Relaxed structures: P21/m HfS3(001) on P41212 SiO2(100)

2 cells of HfS3(001) on 1 of SiO2(100), with [100] along [010]; the film is strained by −2.8% and −4.5% in the plane and +2.7% along its normal. The learned potential PET-MAD placed the film on the substrate, for up to three pairs of terminations. DFT then relaxed up to 6 Å on each side of the interface, with the rest of the substrate held and the rest of the film rigid, and the same atoms of each slab alone.

The interface (12 Hf, 32 O, 36 S and 16 Si atoms), relaxed in r2SCAN+rVV10:
96
Lattice="4.9536 0 0 0 6.8552 0 0 0 57.6" pbc="T T F"
O 1.137 3.572 6.534
O 0.629 6.293 7.013
O 3.039 5.474 7.093
Si 1.492 4.84 7.296
Si 4.087 6.593 7.338
O 3.666 1.179 7.804
O 1.343 4.765 8.954
Si 3.437 1.758 9.329
O 1.906 2.177 9.526
O 4.392 3.012 9.613
Si 0.978 3.47 9.835
O 3.796 0.462 10.238
O 1.174 3.877 11.385
Si 3.989 0 11.781
O 0.569 6.405 11.991
O 3.046 5.591 12.119
Si 1.513 5.141 12.329
O 3.651 1.264 12.724
O 1.302 4.691 13.862
Si 3.441 1.714 14.258
O 1.908 2.164 14.467
O 4.385 2.978 14.596
Si 0.964 3.428 14.806
O 3.779 0.45 15.201
O 1.174 3.877 16.339
Si 3.989 0 16.734
O 0.569 6.405 16.944
O 3.046 5.591 17.072
Si 1.513 5.141 17.282
O 3.651 1.264 17.678
O 1.302 4.691 18.816
Si 3.441 1.714 19.211
O 1.908 2.164 19.421
O 4.385 2.978 19.549
Si 0.964 3.428 19.759
O 3.787 0.426 20.114
O 1.171 3.859 21.305
Si 4.04 6.788 21.624
O 0.647 6.414 21.788
O 3.125 5.495 21.935
Si 1.569 5.149 22.192
O 3.639 1.136 22.608
O 1.337 4.839 23.765
Si 3.47 1.748 24.077
O 1.992 2.332 24.235
O 4.497 2.969 24.226
Si 0.997 3.523 24.628
O 3.656 0.49 25.119
S 1.156 0.556 26.665
S 0.792 3.984 26.719
S 3.308 4.008 26.669
S 3.662 0.571 26.785
Hf 2.214 2.283 28.16
Hf 2.211 5.703 28.15
S 4.688 2.267 29.167
S 4.69 5.699 29.162
S 2.231 0.558 30.088
S 2.192 3.989 30.088
Hf 4.688 0.555 31.051
Hf 4.688 3.983 31.051
S 0.768 2.256 32.656
S 3.646 2.29 32.652
S 0.768 5.683 32.656
S 3.646 5.717 32.652
S 2.093 0.542 35.775
S 0.018 0.562 35.786
S 0.018 3.99 35.786
S 2.093 3.97 35.775
Hf 1.061 2.267 37.385
Hf 1.061 5.694 37.385
S 3.54 2.269 38.306
S 3.54 5.697 38.306
S 1.064 0.553 39.285
S 1.064 3.981 39.285
Hf 3.542 0.555 40.209
Hf 3.542 3.983 40.209
S 2.501 2.29 41.81
S 4.577 2.256 41.814
S 2.501 5.717 41.81
S 4.577 5.683 41.814
S 0.947 0.542 44.933
S 3.826 0.562 44.944
S 0.947 3.97 44.933
S 3.826 3.99 44.944
Hf 4.869 2.267 46.543
Hf 4.869 5.694 46.543
S 2.394 2.266 47.455
S 2.394 5.694 47.455
S 4.87 0.552 48.434
S 4.87 3.98 48.434
Hf 2.394 0.553 49.351
Hf 2.394 3.981 49.351
S 1.348 2.276 50.947
S 1.348 5.704 50.947
S 3.425 2.258 50.957
S 3.425 5.685 50.957

The strained slab of P21/m HfS3(001) alone (12 Hf and 36 S atoms), relaxed in r2SCAN+rVV10:
48
Lattice="4.9536 0 0 0 6.8552 0 0 0 38.4" pbc="T T F"
S 1.165 0.464 7.022
S 3.25 0.463 7.022
S 1.16 3.892 7.027
S 3.245 3.891 7.016
Hf 2.208 2.177 8.622
Hf 2.208 5.605 8.622
S 4.685 2.178 9.551
S 4.685 5.605 9.551
S 2.208 0.464 10.529
S 2.208 3.891 10.529
Hf 4.685 0.463 11.456
Hf 4.685 3.89 11.456
S 0.765 2.163 13.061
S 3.643 2.197 13.057
S 0.765 5.591 13.061
S 3.643 5.624 13.057
S 2.09 0.449 16.181
S 0.015 0.47 16.192
S 0.015 3.897 16.192
S 2.09 3.877 16.181
Hf 1.058 2.174 17.79
Hf 1.058 5.602 17.79
S 3.537 2.177 18.712
S 3.537 5.604 18.712
S 1.061 0.46 19.691
S 1.061 3.888 19.691
Hf 3.539 0.463 20.614
Hf 3.539 3.89 20.614
S 2.497 2.197 22.215
S 4.573 2.163 22.219
S 2.497 5.624 22.215
S 4.573 5.591 22.219
S 0.944 0.449 25.339
S 3.823 0.47 25.35
S 0.944 3.877 25.339
S 3.823 3.897 25.35
Hf 4.866 2.174 26.948
Hf 4.866 5.602 26.948
S 2.39 2.174 27.861
S 2.39 5.601 27.861
S 4.867 0.459 28.839
S 4.867 3.887 28.839
Hf 2.391 0.461 29.757
Hf 2.391 3.888 29.757
S 1.345 2.183 31.352
S 3.422 2.165 31.363
S 1.345 5.611 31.352
S 3.422 5.592 31.363

The interface (12 Hf, 32 O, 36 S and 16 Si atoms), relaxed in r2SCAN+rVV10:
96
Lattice="4.9536 0 0 0 6.8552 0 0 0 61.44" pbc="T T F"
O 3.676 0.324 6.942
Si 3.956 0.175 8.419
O 0.573 6.581 8.889
O 3.128 5.717 9.202
O 3.649 1.395 9.489
Si 1.604 5.606 9.494
O 1.16 4.533 10.542
Si 3.381 1.703 11.027
O 1.815 2.079 11.262
O 4.274 2.967 11.508
Si 0.876 3.332 11.619
O 3.744 0.414 11.941
O 1.174 3.877 13.092
Si 3.989 0 13.488
O 0.569 6.405 13.698
O 3.046 5.591 13.826
Si 1.513 5.141 14.036
O 3.651 1.264 14.431
O 1.302 4.691 15.569
Si 3.441 1.714 15.964
O 1.908 2.164 16.175
O 4.385 2.978 16.303
Si 0.964 3.428 16.513
O 3.779 0.45 16.908
O 1.174 3.877 18.046
Si 3.989 0 18.441
O 0.569 6.405 18.651
O 3.046 5.591 18.779
Si 1.513 5.141 18.99
O 3.651 1.264 19.385
O 1.302 4.691 20.523
Si 3.441 1.714 20.918
O 1.908 2.164 21.128
O 4.385 2.978 21.256
Si 0.964 3.428 21.466
O 3.747 0.48 21.901
O 1.208 3.84 23.001
O 0.677 6.392 23.407
Si 4.072 6.765 23.368
O 3.133 5.498 23.681
Si 1.563 5.133 23.915
O 3.811 1.06 24.494
O 1.254 4.828 25.435
Si 3.35 2.148 25.529
O 1.813 2.311 25.694
O 4.378 3.14 26.106
Si 1 3.606 26.522
O 1.378 3.792 27.968
S 4.148 2.119 30.072
S 4.198 5.541 30.125
S 2.074 2.097 30.326
S 2.117 5.562 30.28
Hf 3.221 0.401 31.808
Hf 3.204 3.832 31.79
S 0.735 0.403 32.737
S 0.727 3.832 32.729
S 3.212 2.123 33.708
S 3.208 5.539 33.709
Hf 0.73 2.116 34.638
Hf 0.73 5.544 34.638
S 1.764 0.389 36.243
S 4.642 0.423 36.239
S 1.764 3.817 36.243
S 4.642 3.85 36.239
S 1.014 2.123 39.373
S 3.089 2.103 39.362
S 3.089 5.53 39.362
S 1.014 5.551 39.373
Hf 2.057 0.4 40.972
Hf 2.057 3.828 40.972
S 4.536 0.403 41.894
S 4.536 3.83 41.894
S 2.059 2.114 42.872
S 2.059 5.542 42.872
Hf 4.538 2.116 43.796
Hf 4.538 5.544 43.796
S 0.618 0.389 45.401
S 3.496 0.423 45.397
S 0.618 3.817 45.401
S 3.496 3.85 45.397
S 1.943 2.103 48.521
S 4.822 2.123 48.532
S 1.943 5.53 48.521
S 4.822 5.551 48.532
Hf 0.911 0.4 50.13
Hf 0.911 3.828 50.13
S 3.389 0.4 51.043
S 3.389 3.827 51.043
S 0.912 2.113 52.021
S 0.912 5.541 52.021
Hf 3.39 2.114 52.939
Hf 3.39 5.542 52.939
S 2.344 0.409 54.534
S 4.421 0.391 54.545
S 2.344 3.837 54.534
S 4.421 3.818 54.545
